Relaxed surfaces of KLa2CuSe4 (Cmcm)

Miller indices refer to the conventional cell with roughly a = 4.3 Å, b = 14.7 Å, c = 14.9 Å. A slab's termination, or an adsorbate's site, needn't be the most stable one. Unless it was free, the lattice is the bulk crystal's, which may come from another functional.

A (130) slab (8 Cu, 8 K, 16 La and 32 Se atoms), relaxed in r2SCAN+rVV10:
64
Lattice="9.6799 0 0 0 14.6439 0 0 0 28.578" pbc="T T F"
Cu 1.638 10.983 8.548
K 5.583 10.983 8.576
Se 8.937 10.983 8.593
Se 2.85 8.959 8.675
Se 2.85 13.007 8.675
La 0.058 8.239 9.273
La 0.058 13.726 9.273
Se 6.868 0.012 9.547
Se 6.868 7.31 9.547
La 4.028 0.83 9.84
La 4.028 6.492 9.84
Se 1.174 1.712 10.122
Se 1.174 5.609 10.122
Se 4.627 3.661 10.322
K 8.016 3.661 10.461
Cu 2.29 3.661 11.141
Cu 8.595 10.983 11.071
K 2.895 10.983 11.656
Se 6.178 10.983 11.764
Se 0.105 9.067 12.056
Se 0.105 12.899 12.056
La 6.936 8.233 12.382
La 6.936 13.733 12.382
Se 4.036 0.01 12.673
Se 4.036 7.312 12.673
La 1.149 0.943 12.981
La 1.149 6.378 12.981
Se 8.007 1.746 13.326
Se 8.007 5.576 13.326
K 5.202 3.661 13.629
Se 1.91 3.661 13.653
Cu 5.767 10.983 14.241
Cu 9.168 3.661 14.337
K 0.053 10.983 14.949
Se 3.345 10.983 14.925
Se 6.928 9.068 15.252
Se 6.928 12.898 15.252
La 4.107 8.265 15.597
La 4.107 13.7 15.597
Se 1.219 7.332 15.905
Se 1.219 14.634 15.905
La 7.999 0.911 16.196
La 7.999 6.411 16.196
Se 5.15 1.745 16.522
Se 5.15 5.577 16.522
Se 8.757 3.661 16.814
K 2.361 3.661 16.922
Cu 2.965 10.983 17.437
Cu 6.341 3.661 17.507
K 6.92 10.983 18.117
Se 0.628 10.983 18.256
Se 4.081 9.034 18.456
Se 4.081 12.931 18.456
La 1.227 8.152 18.738
La 1.227 13.814 18.738
Se 8.067 7.334 19.031
Se 8.067 14.632 19.031
La 5.197 0.917 19.305
La 5.197 6.404 19.305
Se 2.405 1.637 19.903
Se 2.405 5.685 19.903
Cu 3.617 3.661 20.03
Se 5.998 3.661 19.985
K 9.353 3.661 20.002

A (001) slab (2 Cu, 2 K, 4 La and 8 Se atoms), relaxed in r2SCAN+rVV10 with the first 7 atoms held:
16
Lattice="4.2666 0 0 2.1333 7.2623 0 0 0 28.3615" pbc="T T F"
Se 0 0 11.481
La 4.267 5.299 12.4
Se 2.133 3.403 13.22
K 4.267 1.562 15.142
Cu 2.133 4.943 15.142
Se 4.267 6.297 15.142
Se 2.133 3.403 17.064
Se 2.133 1.06 7.713
Cu 4.267 2.029 8.15
K 2.133 5.892 8.183
Se 4.267 3.899 9.719
La 2.133 1.966 10.525
La 4.267 5.326 17.941
Se 4.267 0.027 18.813
La 2.133 2.048 19.606
Se 4.267 3.76 20.484

A (131) slab (8 Cu, 8 K, 16 La and 32 Se atoms), relaxed in r2SCAN+rVV10 with the first 24 atoms held:
64
Lattice="9.6799 0 0 2.8209 14.9897 0 0 0 28.4379" pbc="T T F"
La 1.155 4.824 11.894
Se 1.904 2.004 11.953
K 5.21 1.989 12.021
Se 8.001 3.949 12.057
Se 9.755 11.379 12.352
Cu 9.157 1.853 12.642
La 6.921 12.106 12.866
Se 4.038 12.939 13.358
La 10.835 13.772 13.85
Cu 5.778 9.035 14.074
Se 8.001 14.499 14.363
Se 6.934 6.939 14.659
K 9.725 8.899 14.695
La 4.1 6.065 14.822
Se 3.352 8.884 14.763
Se 1.217 5.102 14.922
La 8.014 4.14 15.021
K 2.389 1.305 15.149
Se 8.763 1.32 15.08
Se 5.181 3.265 15.185
Se 6.934 10.696 15.48
Cu 6.336 1.17 15.769
La 4.1 11.422 15.993
Se 10.897 12.255 16.485
Se 2.862 8.275 8.222
Cu 11.317 10.265 8.528
La 9.77 7.431 8.644
K 5.585 10.302 8.556
Se 8.937 10.253 8.563
Se 6.909 6.46 8.711
Se 4.656 2.767 8.795
La 4.067 5.567 8.8
K 7.829 3.16 8.929
Se 1.165 4.645 8.932
Se 2.841 12.22 9.083
Cu 2.6 2.882 9.846
La 9.718 12.789 9.806
Se 6.843 13.536 10.276
La 4.065 14.331 10.724
Cu 8.583 9.713 10.974
Se 8.081 0.195 11.183
Se 9.779 7.638 11.54
K 2.894 9.551 11.56
La 6.926 6.75 11.684
Se 6.17 9.561 11.661
Se 4.014 5.857 11.779
La 8.016 13.075 17.001
Cu 2.943 8.318 17.157
Se 5.158 13.816 17.586
Se 4.08 6.229 17.782
K 6.957 8.179 17.837
La 1.224 5.322 17.877
Se 8.063 4.48 17.993
Se 10.315 8.18 17.982
La 5.214 3.507 18.08
Cu 3.639 0.71 18.229
Se 5.992 0.674 18.171
K 9.272 0.589 18.444
Se 2.402 2.674 18.538
Se 4.099 9.971 18.584
La 10.901 10.849 19.119
Se 8.02 11.471 19.507
La 5.169 12.179 19.995
Se 2.555 12.834 20.747

A (011) slab (4 Cu, 4 K, 8 La and 16 Se atoms), relaxed in r2SCAN+rVV10 with the first 11 atoms held:
32
Lattice="4.2666 0 0 0 20.6255 0 0 0 26.5371" pbc="T T F"
La 0 0.646 11.377
La 2.133 4.3 12.451
Se 0 18.621 12.599
K 0 8.729 13.023
Se 2.133 11.39 12.976
Se 2.133 1.399 13.301
Cu 2.133 19.575 13.561
La 0 13.308 13.745
Se 0 5.03 14.492
Se 2.133 15.343 14.492
La 0 17.377 15.239
Se 0 6.27 7.762
K 2.133 3.186 8.208
La 2.133 8.026 8.597
Se 0 10.286 9.072
Se 2.133 0.08 9.464
Cu 0 6.06 10.203
La 2.133 12.138 10.186
Se 0 3.654 10.558
K 2.133 17.351 10.603
Se 0 14.064 10.737
Se 2.133 7.033 11.234
Cu 2.133 11.006 15.441
Se 2.133 8.518 15.515
K 0 1.239 15.966
Se 2.133 19.137 16.034
Se 0 11.91 16.384
La 2.133 5.485 16.601
La 0 9.165 17.266
Se 2.133 3.007 18.034
Cu 0 4.027 18.401
Se 0 6.538 18.432
